Relaxed structures: amorphous SiO2/HfO2 with an oxide layer of 50% Sr and 50% U

Each slab has the added oxide between SiO2 below and HfO2 above. Learned potentials melted, quenched and relaxed it. DFT then relaxed only its middle, for up to 12 steps.

A slab (Hf24O112Si24Sr4U4), relaxed in r2SCAN:
168
Lattice="10.5 0 0 0 10.5 0 0 0 30" pbc="T T F"
O 1.223 1.496 5.502
O 0.797 4.043 5.495
O 8.543 4.627 5.471
O 10.306 6.548 5.492
O 5.775 4.204 5.731
O 3.434 2.932 5.786
O 0.224 9.252 5.83
Si 10.056 5 5.975
Si 1.808 2.898 6.111
Si 1.114 0.074 6.283
Si 7.151 4.893 6.295
O 6.842 6.506 6.327
O 2.092 7.518 6.323
O 2.669 10.062 6.336
Si 0.482 7.724 6.375
O 4.549 8.046 6.632
Si 4.738 3.371 6.689
Si 3.081 8.616 6.97
Si 5.918 7.465 7.264
O 5.706 2.26 7.459
O 10.038 4.964 7.606
O 0.391 0.531 7.651
O 1.788 3.089 7.748
O 7.397 4.171 7.741
O 6.677 8.809 7.745
O 8.363 1.619 7.836
O 4.088 4.281 7.885
O 0.072 7.45 7.95
Si 7.131 2.637 8.226
Si 9.507 0.617 8.459
O 2.691 8.867 8.536
Si 2.647 4.184 8.62
O 1.87 5.605 8.61
Si 0.286 5.98 8.631
O 5.611 6.534 8.556
O 8.942 9.605 8.563
Si 7.537 9.067 9.091
O 7.027 2.859 9.821
O 9.846 1.196 9.921
O 6.871 10.368 9.882
O 2.908 3.449 10.009
Si 3.317 9.015 10.038
O 10.156 5.827 10.133
Si 5.793 7.031 10.1
O 7.232 7.834 10.082
O 4.248 10.359 10.254
O 4.42 7.845 10.379
Si 5.681 0.07 10.957
O 2.177 9.129 11.119
Si 9.665 1.856 11.35
O 10.08 3.397 11.256
O 5.972 6.024 11.327
Si 6.813 2.607 11.383
O 5.577 1.59 11.521
Si 0.023 4.926 11.467
O 1.652 5.069 11.462
Si 2.712 3.804 11.577
O 9.767 8.705 11.732
O 8.142 1.858 11.955
O 4.104 4.41 12.071
O 5.984 9.679 12.286
O 10.333 0.855 12.444
O 2.178 2.628 12.447
O 6.651 3.838 12.395
Sr 1.269 7.453 12.431
Si 5.508 5.013 12.497
Sr 2.396 0.386 12.761
Si 9.77 9.821 12.799
O 10.132 5.521 12.917
O 8.333 9.994 13.624
Si 6.703 9.703 13.73
O 3.182 8.419 13.77
O 0.453 9.494 13.931
O 5.402 5.511 14.012
O 2.333 5.332 14.12
O 6.299 8.348 14.455
O 0.017 3.276 14.602
O 6.192 0.429 14.669
Sr 8.335 1.955 14.779
O 4.433 2.75 14.932
U 0.587 5.002 14.975
O 3.517 0.227 15.333
O 0.563 7.09 15.289
Hf 4.029 4.683 15.413
U 4.098 8.509 15.363
O 9.8 0.381 16.045
O 3.961 6.694 16.034
U 0.119 9.001 16.005
Sr 7.052 6.578 16.075
U 4.865 1.274 16.265
O 9.196 5.266 16.262
O 2.172 4.375 16.449
O 5.625 4.667 16.63
O 8.99 8.235 16.744
O 2.073 8.954 16.67
O 5.265 8.852 16.861
O 6.405 2.141 16.999
O 9.057 2.832 16.961
O 3.959 2.58 17.596
Si 9.094 4.311 17.59
Hf 9.99 1.328 17.932
O 1.24 2.004 17.919
O 0.059 9.82 18.241
Hf 5.646 3.651 18.389
O 7.691 4.645 18.41
Hf 2.179 3.652 18.496
O 10.493 4.588 18.475
O 7.183 7.401 18.528
O 3.921 10.294 18.471
O 3.937 4.835 18.59
O 7.269 9.961 18.584
Hf 2.072 9.018 18.823
Hf 5.543 8.716 19.013
Hf 8.911 8.653 18.968
O 0.713 7.517 19.071
O 3.588 7.697 19.073
O 8.845 1.838 19.448
O 5.71 1.955 19.683
O 2.799 2.532 19.998
Hf 7.383 0.784 20.142
Hf 7.372 5.983 20.122
Hf 3.867 0.941 20.155
Hf 0.124 5.886 20.16
Hf 3.992 6.032 20.161
O 9.011 7.189 20.303
O 5.688 4.678 20.383
O 2.034 5.115 20.359
O 5.649 7.223 20.43
O 2.288 9.989 20.522
O 8.848 9.821 20.589
O 5.557 9.983 20.605
O 9.016 4.753 20.686
O 0.323 0.655 22.248
O 3.829 0.651 22.242
O 7.335 0.651 22.243
O 3.839 5.906 22.248
O 0.333 5.907 22.256
O 7.333 5.904 22.252
O 0.33 3.381 22.446
O 3.833 3.378 22.433
O 7.333 3.377 22.442
O 0.328 8.626 22.448
O 3.829 8.626 22.442
O 7.333 8.623 22.444
Hf 2.084 4.497 22.732
Hf 5.583 4.495 22.73
Hf 9.081 4.496 22.738
Hf 2.079 9.743 22.731
Hf 5.582 9.74 22.725
Hf 9.079 9.743 22.732
Hf 0.329 1.908 23.832
Hf 3.831 1.908 23.824
Hf 7.33 1.904 23.829
Hf 0.33 7.159 23.842
Hf 3.832 7.157 23.835
Hf 7.331 7.156 23.838
O 2.079 0.616 24.199
O 5.582 0.612 24.194
O 9.077 0.613 24.205
O 2.089 5.865 24.207
O 5.582 5.862 24.208
O 9.08 5.864 24.214
O 2.084 3.056 24.254
O 5.578 3.054 24.255
O 9.079 3.055 24.262
O 2.08 8.308 24.262
O 5.58 8.306 24.258
O 9.079 8.307 24.266

A slab (Hf24O112Si24Sr4U4), relaxed in r2SCAN:
168
Lattice="10.5 0 0 0 10.5 0 0 0 30" pbc="T T F"
O 5.078 5.465 5.334
O 4.267 8.167 5.28
O 4.216 2.88 5.409
O 3.462 0.288 5.523
O 9.48 2.924 5.72
O 1.594 2.156 5.803
O 6.843 3.628 5.773
O 1.657 8.867 5.919
Si 5.261 3.991 6.034
Si 5.203 6.975 5.959
Si 3.259 9.254 6.03
Si 3.172 1.799 6.079
O 6.788 7.422 6.062
O 10.28 0.239 6.156
O 8.656 5.58 6.243
Si 8.335 3.964 6.347
O 9.494 8.159 6.292
Si 0.085 1.847 6.352
Si 0.212 9.227 6.643
Si 8.275 7.118 6.723
O 4.516 6.729 7.399
O 4.916 3.97 7.646
O 3.715 9.208 7.601
O 3.427 1.845 7.691
O 8.313 3.641 7.928
O 0.013 2.103 7.953
O 8.092 7.309 8.344
O 0.502 9.185 8.261
Si 3.869 7.798 8.399
Si 4.4 2.756 8.619
Si 9.313 2.744 8.821
O 2.362 7.375 8.827
O 5.733 1.923 9.014
O 8.375 1.59 9.398
Si 1.062 8.168 9.377
O 10.337 7.162 9.75
Si 8.711 7.256 9.832
O 4.735 7.796 9.789
O 3.508 3.205 9.88
O 9.987 3.708 9.932
Si 6.902 1.591 10.069
O 8.107 5.962 10.631
O 6.798 0.116 10.676
O 8.236 8.504 10.722
O 1.571 8.976 10.686
O 6.863 2.701 11.249
Si 3.047 2.87 11.401
Si 4.723 7.618 11.402
Si 10.435 3.781 11.463
Si 8.008 9.901 11.534
O 3.171 1.261 11.701
O 1.39 3.104 11.668
O 9.329 0.179 11.859
O 3.195 7.266 11.938
O 0.124 5.285 12.046
O 5.967 6.728 11.979
Si 7.463 6.09 12.121
Si 2.01 8.41 12.135
O 4.943 9.035 12.114
O 9.269 3.062 12.366
O 3.801 3.739 12.472
Si 7.613 3.136 12.607
O 0.683 7.76 12.803
O 7.241 4.681 12.864
O 8.663 6.801 13.049
O 7.258 9.685 13.005
Si 10.272 6.458 13.118
O 2.478 9.618 13.116
Si 3.149 0.63 13.199
Si 5.687 9.6 13.416
O 4.782 0.506 13.629
Sr 9.719 1.074 13.934
O 7.306 2.202 13.877
Sr 2.265 4.074 14.085
O 2.266 1.45 14.275
O 0.352 5.956 14.55
O 5.698 9.055 14.917
O 10.29 3.288 15.048
O 7.886 0.376 15.749
U 6.228 1.217 15.651
O 4.523 1.82 15.982
O 8.484 5.58 16.179
U 10.388 4.743 16.33
O 1.677 4.018 16.63
O 2.939 6.922 16.577
Sr 7.101 8.142 16.574
O 6.683 2.963 16.699
Sr 2.167 1.49 16.793
O 0.666 9.654 16.847
U 1.851 8.23 17.159
O 5.912 6.175 17.446
O 5.851 10.202 17.439
Hf 7.291 4.636 17.48
O 0.229 6.668 17.469
O 3.264 9.874 17.54
O 9.257 3.448 17.696
U 4.771 10.052 19.043
O 0.744 1.223 19.092
O 8.408 5.373 19.122
O 3.397 7.879 19.084
O 5.963 8.259 19.104
O 3.43 1.5 19.17
O 6.089 4.441 19.214
Hf 4.903 6.382 19.197
O 0.846 8.412 19.222
O 8.765 8.37 19.225
O 5.937 1.421 19.291
O 0.53 4.736 19.348
O 3.541 4.731 19.337
O 8.741 1.156 19.374
Hf 10.033 2.879 19.479
Hf 10.064 6.589 19.482
Hf 10.032 10.04 19.689
Hf 4.762 3.017 19.791
Hf 7.363 8.248 20.731
Hf 2.111 1.271 20.754
Hf 7.327 1.273 20.801
Hf 2.083 4.795 20.775
Hf 7.395 4.816 20.834
O 6.199 6.485 20.815
Hf 2.248 8.188 20.799
O 6.259 10.004 20.835
O 1.027 2.953 20.978
O 0.984 6.572 20.968
O 3.559 9.974 20.953
O 8.777 3.138 21.093
O 0.994 10.056 21.086
O 6.226 3.024 21.232
O 3.486 2.994 21.318
O 3.497 6.532 21.266
O 8.766 6.567 21.265
O 8.764 9.972 21.283
O 2.381 1.279 22.905
O 7.631 1.276 22.905
O 2.381 4.777 22.907
O 7.628 4.779 22.907
O 2.381 8.278 22.904
O 7.631 8.274 22.904
O 4.908 1.279 23.106
O 10.161 1.275 23.105
O 4.908 4.781 23.105
O 10.158 4.773 23.106
O 4.91 8.279 23.103
O 10.159 8.276 23.102
Hf 3.798 3.029 23.39
Hf 9.048 3.024 23.391
Hf 3.797 6.53 23.39
Hf 9.048 6.525 23.389
Hf 3.798 10.028 23.39
Hf 9.049 10.027 23.39
Hf 1.137 1.274 24.492
Hf 6.383 1.277 24.492
Hf 1.134 4.773 24.492
Hf 6.383 4.778 24.493
Hf 1.133 8.274 24.491
Hf 6.386 8.277 24.491
O 2.432 3.026 24.863
O 5.238 3.03 24.918
O 7.679 3.026 24.861
O 10.491 3.023 24.917
O 2.432 6.528 24.863
O 5.241 6.531 24.917
O 7.683 6.529 24.864
O 10.492 6.525 24.915
O 2.432 10.026 24.863
O 5.24 10.027 24.916
O 7.681 10.029 24.861
O 10.491 10.024 24.916

A slab (Hf24O112Si24Sr4U4), relaxed in r2SCAN:
168
Lattice="10.5 0 0 0 10.5 0 0 0 30" pbc="T T F"
O 6.141 0.869 5.306
O 4.824 8.987 5.427
O 6.362 3.542 5.533
O 5.346 5.989 5.484
O 8.602 1.873 5.593
O 3.577 0.885 5.927
Si 7.016 2.098 5.933
Si 4.957 0.007 6.034
O 0.947 1.643 6.067
O 10.083 3.88 6.056
O 9.335 6.486 6.117
Si 5.143 7.518 6.094
O 1.465 5.712 6.161
Si 9.977 2.309 6.402
Si 5.979 4.816 6.463
Si 10.425 5.354 6.613
O 6.708 7.78 6.575
Si 2.174 0.802 6.747
O 1.809 9.721 6.719
Si 7.979 6.825 6.993
O 3.753 7.246 6.957
O 7.331 5.355 7.182
Si 2.366 6.455 7.311
O 6.782 2.084 7.546
O 5.356 10.391 7.632
O 5.014 4.557 7.743
O 9.706 1.882 7.949
O 1.222 7.476 7.857
Si 1.21 9.049 8.066
O 10.347 5.186 8.228
O 2.41 1.189 8.343
O 8.545 7.534 8.312
O 10.334 9.829 8.342
Si 6.513 0.741 8.403
O 2.702 5.34 8.438
O 7.905 10.429 8.422
Si 9.359 0.531 8.783
Si 4.13 4.897 9.059
O 2.082 9.393 9.424
Si 2.446 0.444 9.771
Si 0.071 4.954 9.823
O 6.096 1.133 9.901
O 4.242 3.527 9.928
Si 8.479 7.151 9.92
O 10.418 3.383 10.141
O 9.429 0.971 10.323
O 4.024 6.031 10.301
O 6.985 6.631 10.27
O 9.445 5.941 10.37
O 1.441 5.348 10.593
O 3.765 0.288 10.698
O 1.448 1.206 10.787
O 8.916 8.437 10.839
Si 0.002 2.01 10.973
Si 5.227 0.813 11.21
Si 2.776 5.764 11.383
Si 4.658 3.713 11.508
O 5.896 4.689 11.725
Si 6.627 6.167 11.824
O 4.95 2.199 12.046
O 5.849 10.14 12.09
O 3.38 4.455 12.249
O 2.351 7.012 12.33
O 5.69 7.452 12.335
Si 9.284 8.588 12.438
O 10.302 2.247 12.518
O 7.824 5.99 12.8
O 10.228 7.316 12.845
O 10.152 9.903 12.836
Sr 2.173 9.807 12.915
Si 6.215 8.835 13.036
O 7.851 8.739 13.255
Si 1.145 6.892 13.545
O 1.308 5.402 14.107
O 8.102 1.412 14.182
U 9.91 1.202 14.341
O 5.485 9.063 14.431
O 1.571 8.145 14.483
O 1.228 0.896 14.57
O 9.685 3.29 15.128
Sr 7.957 6.409 15.056
Sr 3.854 4.402 15.155
O 4.123 6.809 15.223
O 6.859 4.16 15.437
O 10.163 6.771 15.756
Hf 0.594 4.667 15.913
O 2 3.389 16.177
U 4.691 8.192 16.328
U 7.807 2.812 16.364
Hf 0.949 8.04 16.494
O 9.042 1.234 16.588
O 2.817 9.059 16.646
O 6.246 1.724 16.723
O 1.989 6.117 16.936
O 6.263 6.893 16.888
O 10.475 9.701 17.003
O 5.562 9.682 17.209
O 4.89 4.687 17.346
O 9.601 4.697 17.332
Sr 2.39 0.933 17.656
O 7.329 3.939 18.34
Hf 9.712 0.422 18.477
O 0.341 2.09 18.509
O 4.375 2.119 18.561
U 5.911 5.543 18.637
O 0.528 7.342 18.629
O 4.223 7.297 18.564
Hf 5.733 0.639 18.676
O 7.746 1.309 18.839
Hf 2.417 6.152 18.876
O 7.795 6.638 18.932
Hf 9.636 5.677 19.019
O 3.92 10.172 19.342
O 1.021 4.853 19.535
O 0.977 10.224 19.463
O 3.714 4.862 19.613
O 9.104 9.371 19.698
O 6.255 9.474 19.904
Hf 7.657 2.893 20.182
Hf 0.517 2.99 20.247
Hf 4.362 8.532 20.218
Hf 4.217 3.057 20.274
O 9.219 4.222 20.295
Hf 7.662 8.134 20.319
Hf 0.501 8.565 20.271
O 6.032 4.289 20.367
O 2.409 7.515 20.556
O 5.883 1.752 20.706
O 2.383 2.241 20.716
O 5.875 7.066 20.732
O 9.422 1.753 20.784
O 9.496 7.079 20.803
O 0.661 3.056 22.401
O 4.154 3.058 22.399
O 7.662 3.055 22.398
O 0.659 8.305 22.396
O 4.154 8.308 22.396
O 7.662 8.306 22.394
O 0.664 0.529 22.591
O 4.162 0.533 22.59
O 7.664 0.531 22.592
O 0.665 5.778 22.592
O 4.162 5.782 22.591
O 7.664 5.78 22.586
Hf 2.412 1.65 22.884
Hf 5.914 1.648 22.882
Hf 9.414 1.647 22.884
Hf 2.412 6.899 22.883
Hf 5.915 6.897 22.878
Hf 9.415 6.897 22.879
Hf 0.664 4.312 23.985
Hf 4.162 4.315 23.983
Hf 7.665 4.314 23.979
Hf 0.663 9.561 23.981
Hf 4.162 9.564 23.98
Hf 7.663 9.56 23.979
O 5.913 8.271 24.346
O 9.412 8.269 24.349
O 2.414 0.214 24.41
O 5.913 0.212 24.409
O 9.414 0.21 24.411
O 2.412 3.022 24.356
O 5.912 3.023 24.35
O 9.414 3.02 24.354
O 2.415 5.465 24.412
O 5.916 5.463 24.406
O 9.412 5.463 24.408
O 2.41 8.272 24.352

A slab (Hf24O112Si24Sr4U4), relaxed in r2SCAN:
168
Lattice="10.5 0 0 0 10.5 0 0 0 30" pbc="T T F"
O 1.266 4.502 5.372
O 9.204 5.132 5.548
O 0.423 7.21 5.48
O 2.024 1.841 5.697
O 6.231 4.824 5.736
O 7.524 7.031 5.805
O 1.295 9.807 5.765
Si 0.225 5.643 5.936
O 9.134 9.117 5.92
O 6.347 9.361 5.886
O 3.734 3.728 6.08
Si 7.704 5.474 6.143
Si 2.143 3.384 6.2
Si 0.193 8.676 6.205
O 3.873 10.435 6.289
Si 2.305 0.413 6.431
Si 7.675 8.526 6.367
Si 4.957 4.532 6.765
Si 5.14 9.681 6.962
O 4.251 5.845 7.403
O 0.579 5.734 7.53
O 1.551 3.405 7.742
O 7.866 5.01 7.691
O 4.654 8.32 7.701
O 0.396 8.59 7.797
O 2.048 0.667 8.014
O 5.615 3.677 7.982
O 7.579 8.41 7.992
O 5.914 10.472 8.163
O 7.849 2.363 8.431
Si 7.139 3.821 8.511
Si 4.088 7.032 8.491
Si 1.022 4.642 8.654
O 2.556 7.418 8.841
Si 7.001 9.549 8.986
Si 1.189 8.236 9.145
O 8.166 0.057 9.469
Si 2.256 0.484 9.595
O 2.323 4.861 9.635
O 10.295 4.714 9.723
O 4.947 6.604 9.77
O 3.812 0.591 9.929
Si 7.664 1.547 9.869
O 1.64 9.521 10.018
O 7.043 4.263 10.058
O 0.265 7.368 10.103
O 6.126 1.644 10.325
O 6.448 8.893 10.382
O 1.488 1.562 10.524
O 4.189 3.188 10.677
Si 10.074 6.026 10.708
O 8.482 6.299 10.803
Si 4.633 1.501 11.044
Si 3.036 4.264 10.973
O 8.569 2.023 11.133
Si 7.463 5.163 11.303
Si 4.869 6.527 11.373
O 3.557 5.642 11.752
Si 5.888 9.153 11.894
O 5.223 0.119 12.033
Si 1.963 1.99 12.035
O 1.921 3.64 12.012
O 6.188 5.871 11.983
O 4.654 8.005 12.01
O 0.205 5.929 12.147
O 3.495 1.583 12.353
O 8.148 4.233 12.446
Sr 1.897 7.557 12.547
Si 8.082 2.572 12.594
O 6.63 2.087 13.018
O 1.025 1.418 13.165
O 6.813 9.168 13.214
O 9.147 2.306 13.762
Sr 10.355 4.442 13.9
Hf 6.016 0.518 14.13
O 9.976 9.934 14.167
O 1.646 5.945 14.51
O 2.16 8.583 14.614
U 10.489 0.988 14.993
O 4.587 9.668 15.08
O 7.561 0.513 15.372
O 5.367 1.817 15.529
Si 2.989 9.678 15.454
O 2.263 0.594 15.556
O 0.759 2.709 15.593
Sr 8.347 8.654 15.568
O 6.264 7.159 15.817
Sr 3.287 2.858 15.926
U 1.688 6.868 16.23
O 10.484 7.595 16.23
O 3.678 6.451 16.317
O 9.843 5.036 16.425
O 9.018 2.429 16.756
O 10.048 10.352 16.827
Hf 6.87 1.844 16.851
U 5.045 8.004 16.912
O 3.069 8.882 16.925
O 6.663 3.798 17.117
O 1.877 4.598 17.124
O 6.613 9.29 17.286
U 10.372 3.66 17.587
O 3.977 3.317 18.23
O 5.505 1.115 18.337
O 0.735 1.889 18.548
O 7.767 6.612 18.502
O 1.751 6.798 18.514
Hf 10.028 0.104 18.749
O 8.059 1.134 18.745
Hf 6.781 4.874 18.714
O 4.865 5.995 18.743
Hf 2.905 4.926 18.897
O 4.759 8.725 18.935
O 8.633 3.888 19.197
Hf 6.602 10.04 19.227
O 8.569 9.222 19.309
O 0.941 4.238 19.458
O 0.85 9.362 19.513
Hf 4.597 2.254 19.839
O 6.261 3.421 20.095
Hf 8.19 7.45 20.212
Hf 1.255 7.626 20.228
Hf 4.958 7.28 20.336
Hf 8.039 2.369 20.369
Hf 1.418 2.499 20.458
O 3.138 3.666 20.499
O 2.956 1.163 20.615
O 9.971 1.434 20.713
O 6.587 6.083 20.729
O 3.036 6.588 20.707
O 10.044 6.743 20.677
O 6.519 8.578 20.664
O 6.458 0.971 20.76
O 1.266 4.57 22.355
O 4.769 4.562 22.358
O 8.265 4.565 22.355
O 1.261 9.816 22.355
O 4.767 9.813 22.36
O 8.257 9.816 22.358
O 1.264 7.093 22.541
O 4.763 7.087 22.548
O 8.261 7.09 22.545
O 1.266 1.84 22.556
O 4.766 1.837 22.563
O 8.264 1.841 22.559
Hf 10.013 0.726 22.844
Hf 3.012 5.973 22.838
Hf 6.513 5.971 22.838
Hf 10.012 5.975 22.833
Hf 3.014 0.726 22.851
Hf 6.515 0.723 22.852
Hf 1.266 3.312 23.941
Hf 4.768 3.308 23.945
Hf 8.268 3.311 23.943
Hf 1.262 8.556 23.934
Hf 4.764 8.554 23.939
Hf 8.262 8.555 23.937
O 3.013 4.599 24.31
O 6.518 4.599 24.313
O 10.015 4.601 24.306
O 3.009 9.844 24.313
O 6.511 9.843 24.318
O 10.009 9.845 24.309
O 3.015 2.16 24.377
O 6.517 2.158 24.38
O 10.017 2.16 24.372
O 3.01 7.404 24.364
O 6.513 7.402 24.365
O 10.014 7.405 24.36

A slab (Hf24O112Si24Sr4U4), relaxed in r2SCAN:
168
Lattice="10.5 0 0 0 10.5 0 0 0 30" pbc="T T F"
O 4.432 2.27 5.261
O 1.666 3.479 5.377
O 6.175 0.134 5.546
O 9.395 3.806 5.605
O 7.003 2.709 5.678
O 8.606 9.774 5.929
Si 5.783 1.675 5.988
Si 3.135 2.977 5.994
O 7.207 5.324 6.221
O 6.801 7.912 6.202
Si 0.353 3.848 6.329
Si 7.929 3.869 6.331
O 0.163 8.031 6.252
Si 7.053 9.508 6.372
O 0.58 0.2 6.486
O 3.737 4.37 6.559
O 2.503 6.864 6.705
Si 10.016 9.482 6.669
O 0.433 5.36 6.946
O 2.725 1.775 6.999
Si 6.63 6.561 7.107
Si 0.928 6.899 7.158
Si 3.577 5.791 7.304
O 5.041 6.431 7.396
Si 1.262 1.297 7.489
O 0.365 2.667 7.476
O 5.627 1.62 7.622
O 8.175 3.65 7.918
O 6.676 9.743 7.945
O 9.646 9.429 8.237
O 7.392 6.573 8.552
Si 6.426 0.661 8.68
O 2.892 5.455 8.736
O 0.65 7.372 8.714
O 1.536 0.612 8.917
O 7.923 1.244 8.943
Si 8.211 2.793 9.301
Si 10.155 8.519 9.444
O 0.709 5.041 10.049
O 5.714 0.4 10.07
O 9.577 2.973 10.141
Si 7.941 6.591 10.052
Si 2.304 5.223 10.227
O 8.955 7.805 10.216
O 7.002 3.213 10.343
Si 1.368 0.056 10.416
O 0.007 9.702 10.494
O 8.715 5.317 10.682
O 2.416 9.312 10.715
O 2.755 3.803 10.912
Si 10.038 4.346 10.902
O 2.692 6.587 11.044
O 6.778 6.853 11.116
O 3.709 1.404 11.263
O 1.278 1.37 11.372
Si 5.11 0.721 11.51
Si 2.093 7.98 11.673
Si 2.53 2.413 11.782
Si 6.676 3.276 11.924
O 5.825 4.638 12.178
O 0.638 7.734 12.184
O 5.15 9.831 12.335
O 5.958 1.845 12.359
O 10.359 4.313 12.463
Si 6.162 6.196 12.455
O 4.829 7.055 12.627
O 2.94 8.545 13.018
O 7.805 3.245 13.085
Si 4.559 8.549 13.118
Sr 9.54 6.528 13.2
O 2.444 2.615 13.334
O 7.058 6.561 13.775
Sr 0.411 2.855 14.39
O 8.69 0.975 14.552
O 4.999 8.713 14.665
U 7.069 2.286 14.901
O 5.797 3.968 14.984
Sr 2.425 9.778 15.01
O 0.061 8.964 15.144
O 7.931 8.949 15.306
O 5.452 1.368 15.399
Hf 6.435 7.607 15.536
O 8.572 3.572 15.582
O 10.169 6.321 15.796
O 2.482 1.552 15.901
O 4.701 6.411 16.092
Si 0.444 7.72 16.185
U 9.095 10.222 16.205
O 2.013 7.748 16.34
O 7.278 5.823 16.532
O 10.465 0.953 16.684
U 5.411 4.774 16.806
O 7.64 1.063 16.891
Hf 9.187 4.888 16.928
O 0.358 3.756 17.058
O 3.756 10.141 17.09
O 3.699 3.502 17.215
U 3.8 1.514 17.253
O 6.443 8.214 17.442
O 6.323 3.187 17.455
O 10.158 8.306 17.517
Sr 3.674 7.78 18.143
Hf 0.156 2.436 18.492
O 8.751 3.512 18.579
O 5.417 1.088 18.836
O 1.899 1.415 18.786
O 5.504 5.823 18.79
O 8.958 6.052 18.796
O 9.119 0.977 18.941
Hf 7.289 1.99 18.921
O 1.689 6.467 19.044
Hf 7.047 7.392 19.144
Hf 10.497 7.505 19.396
O 8.613 8.524 19.773
O 3.407 9.489 19.813
O 0.336 3.827 20.043
O 3.567 3.888 20.066
O 5.856 8.535 20.112
O 0.519 9.228 20.232
O 6.958 3.56 20.325
Hf 1.995 0.214 20.439
Hf 8.823 4.744 20.401
Hf 2.005 5.081 20.462
Hf 5.165 10.337 20.455
Hf 5.225 4.825 20.553
Hf 9.152 10.291 20.552
O 7.218 0.748 20.764
O 7.223 6.104 20.9
O 0.153 1.119 21.034
O 3.703 6.222 21.035
O 10.473 6.222 21.008
O 3.679 1.14 21.09
O 1.903 5.062 22.624
O 5.402 5.065 22.622
O 8.911 5.064 22.624
O 1.904 10.312 22.623
O 5.405 10.316 22.623
O 8.911 10.312 22.624
O 1.903 2.34 22.819
O 5.4 2.343 22.816
O 8.901 2.341 22.821
O 1.9 7.59 22.823
O 5.399 7.592 22.819
O 8.897 7.59 22.822
Hf 0.152 1.227 23.107
Hf 3.651 1.229 23.106
Hf 7.15 1.231 23.108
Hf 0.149 6.477 23.11
Hf 3.649 6.48 23.108
Hf 7.148 6.479 23.11
Hf 1.903 3.814 24.208
Hf 5.401 3.815 24.207
Hf 8.904 3.814 24.208
Hf 1.901 9.065 24.209
Hf 5.4 9.065 24.208
Hf 8.901 9.064 24.208
O 0.152 2.668 24.631
O 3.653 2.668 24.633
O 7.149 2.669 24.632
O 0.153 5.109 24.583
O 3.651 5.11 24.581
O 7.152 5.108 24.578
O 0.148 7.918 24.633
O 3.651 7.92 24.634
O 7.146 7.918 24.636
O 0.152 10.358 24.581
O 3.65 10.36 24.579
O 7.152 10.359 24.578
